Relaxed structures: Pnnm PtGe2(010) on Fm-3m Rh(110)

3 cells of PtGe2(010) on 5 of Rh(110), with [101] along [1-11]; the film is strained by +2.6% and −2.3% in the plane and +0.1% along its normal. The learned potential PET-MAD placed the film on the substrate, for up to three pairs of terminations. DFT then relaxed up to 6 Å on each side of the interface, with the rest of the substrate held and the rest of the film rigid, and the same atoms of each slab alone.

The interface (24 Ge, 12 Pt and 45 Rh atoms), relaxed in r2SCAN+rVV10:
81
Lattice="-5.3662 3.7945 0 -2.6831 -7.589 0 0 0 36" pbc="T T F"
Rh -8.044 -3.797 6.511
Rh -5.361 -3.797 6.511
Rh -2.678 -3.797 6.511
Rh -5.361 -0.003 6.511
Rh -2.678 -0.003 6.511
Rh -4.023 -5.692 7.714
Rh -6.706 -1.897 7.714
Rh -4.023 -1.897 7.714
Rh -1.34 -1.897 7.714
Rh -4.023 1.897 7.714
Rh -8.047 -3.793 9.074
Rh -5.364 -3.793 9.074
Rh -2.681 -3.793 9.074
Rh -5.364 0.001 9.074
Rh -2.681 0.001 9.074
Rh -4.024 -5.692 10.444
Rh -6.707 -1.897 10.444
Rh -4.024 -1.897 10.444
Rh -1.341 -1.897 10.444
Rh -4.024 1.897 10.444
Rh -5.366 -3.795 11.74
Rh -2.683 -3.795 11.74
Rh -5.366 0 11.74
Rh -2.683 0 11.74
Rh 0 0 11.74
Rh -4.019 -5.695 13.098
Rh -6.712 -1.891 13.086
Rh -4.026 -1.891 13.067
Rh -1.346 -1.902 13.061
Rh -4.018 1.897 13.101
Rh -5.377 -3.801 14.432
Rh -2.684 -3.779 14.44
Rh -5.362 0.003 14.436
Rh -5.362 3.785 14.425
Rh -2.68 0.01 14.457
Rh -4.014 -1.86 15.711
Rh -1.343 -1.883 15.737
Rh -4.027 -5.717 15.778
Rh -6.709 -1.886 15.751
Rh -4.015 1.862 15.794
Rh -5.322 -3.824 17.036
Rh -2.705 -7.531 17.061
Rh -2.707 -3.815 17.101
Rh -5.384 -0.03 17.113
Rh -2.665 0.038 17.604
Ge -4.158 -1.99 18.183
Ge -1.193 -1.82 18.193
Ge -6.643 -4.004 18.971
Pt -4.366 -5.099 19.315
Pt -1.64 -3.877 19.542
Pt -4.465 1.21 19.496
Ge -2.245 0.218 20.096
Ge -4.932 -1.128 20.332
Ge -2.297 -6.067 20.355
Ge -4.867 -4.319 21.67
Ge -2.175 -3.064 21.775
Ge -4.855 2.028 21.763
Pt -4.373 -2.013 22.544
Pt -1.689 -0.728 22.465
Pt -7.097 -3.21 22.585
Ge -3.929 -5.978 23.303
Ge -6.55 -0.913 23.347
Ge -3.88 0.342 23.316
Ge -6.561 -4.115 24.82
Ge -3.878 -2.85 24.82
Ge -1.195 -1.585 24.82
Pt -4.386 -5.162 25.635
Pt -1.703 -3.897 25.635
Pt -4.386 1.162 25.635
Ge -7.561 -2.449 26.388
Ge -4.878 -1.184 26.388
Ge -2.195 0.081 26.388
Ge -4.88 -4.304 27.961
Ge -2.197 -3.039 27.961
Ge -4.88 2.02 27.961
Pt -7.067 -3.221 28.659
Pt -4.384 -1.956 28.659
Pt -1.701 -0.691 28.659
Ge -3.825 -5.975 29.5
Ge -6.508 -0.916 29.5
Ge -3.825 0.349 29.5

The strained slab of Pnnm PtGe2(010) alone (24 Ge and 12 Pt atoms), relaxed in r2SCAN+rVV10:
36
Lattice="-5.3662 3.7945 0 -2.6831 -7.589 0 0 0 25.6" pbc="T T F"
Ge -3.782 -2.767 7.38
Ge -1.358 -1.513 7.549
Ge -6.436 -4.226 7.819
Pt -4.662 1.193 8.322
Pt -4.195 -5.017 8.363
Pt -1.725 -3.851 8.363
Ge -7.499 -2.397 9.025
Ge -4.855 -1.171 8.988
Ge -2.335 0.288 9.02
Ge -4.855 -4.293 10.61
Ge -2.207 -3.008 10.6
Ge -4.928 2.045 10.602
Pt -7.043 -3.236 11.335
Pt -4.39 -1.957 11.346
Pt -1.743 -0.656 11.325
Ge -6.566 -0.899 12.138
Ge -3.918 0.372 12.137
Ge -3.875 -5.969 12.151
Ge -6.568 -4.072 13.64
Ge -3.885 -2.807 13.64
Ge -1.202 -1.543 13.64
Pt -4.392 -5.119 14.455
Pt -1.709 -3.854 14.455
Pt -4.392 1.205 14.455
Ge -2.201 -6.201 15.208
Ge -4.885 -1.141 15.208
Ge -2.201 0.123 15.208
Ge -4.886 -4.262 16.781
Ge -2.203 -2.997 16.781
Ge -4.886 2.063 16.781
Pt -7.074 -3.178 17.479
Pt -4.391 -1.914 17.479
Pt -1.708 -0.649 17.479
Ge -3.831 -5.933 18.32
Ge -6.515 -0.873 18.32
Ge -3.831 0.391 18.32
